Relaxed structures: MnCu3Te4

In MnCu3Te4, a fraction x of the Cu atoms was replaced by Fe. Every composition used one cell of 8 atoms with 3 of these sites, and the atoms and the lattice relaxed.

MnCu3Te4 (P-43m), spin-polarized, relaxed in WC (Quantum ESPRESSO):
{"group": "P-43m", "cell": {"a": 5.723}, "sites": [["Cu", "3c", 0, 0.5, 0.5], ["Mn", "1b", 0.5, 0.5, 0.5], ["Te", "4e", 0.2329, 0.2329, 0.2329]]}

MnCu3Te4 (P-43m), spin-polarized, relaxed in r2SCAN (GPAW) (doubtful):
{"group": "P-43m", "cell": {"a": 5.843}, "sites": [["Cu", "3c", 0, 0.5, 0.5], ["Mn", "1b", 0.5, 0.5, 0.5], ["Te", "4e", 0.2387, 0.2387, 0.2387]]}

MnFeCu2Te4 (P-42m), spin-polarized, not the ground state, relaxed in WC (Quantum ESPRESSO):
{"group": "P-42m", "cell": {"a": 5.777, "c": 5.538}, "sites": [["Cu", "2f", 0, 0.5, 0.5], ["Fe", "1d", 0.5, 0.5, 0], ["Mn", "1b", 0.5, 0.5, 0.5], ["Te", "4n", 0.2301, 0.2301, 0.7772]]}

MnFeCu2Te4 (P-42m), spin-polarized, not the ground state, relaxed in r2SCAN (GPAW) (doubtful):
{"group": "P-42m", "cell": {"a": 5.929, "c": 5.746}, "sites": [["Cu", "2f", 0, 0.5, 0.5], ["Fe", "1d", 0.5, 0.5, 0], ["Mn", "1b", 0.5, 0.5, 0.5], ["Te", "4n", 0.2342, 0.2342, 0.7639]]}

MnFe3Te4 (P-43m), spin-polarized, not the ground state, relaxed in WC (Quantum ESPRESSO):
{"group": "P-43m", "cell": {"a": 5.546}, "sites": [["Fe", "3c", 0, 0.5, 0.5], ["Mn", "1b", 0.5, 0.5, 0.5], ["Te", "4e", 0.2258, 0.2258, 0.2258]]}

MnFe3Te4 (P-43m), spin-polarized, not the ground state, relaxed in r2SCAN (GPAW) (doubtful):
{"group": "P-43m", "cell": {"a": 5.947}, "sites": [["Fe", "3c", 0, 0.5, 0.5], ["Mn", "1b", 0.5, 0.5, 0.5], ["Te", "4e", 0.2325, 0.2325, 0.2325]]}
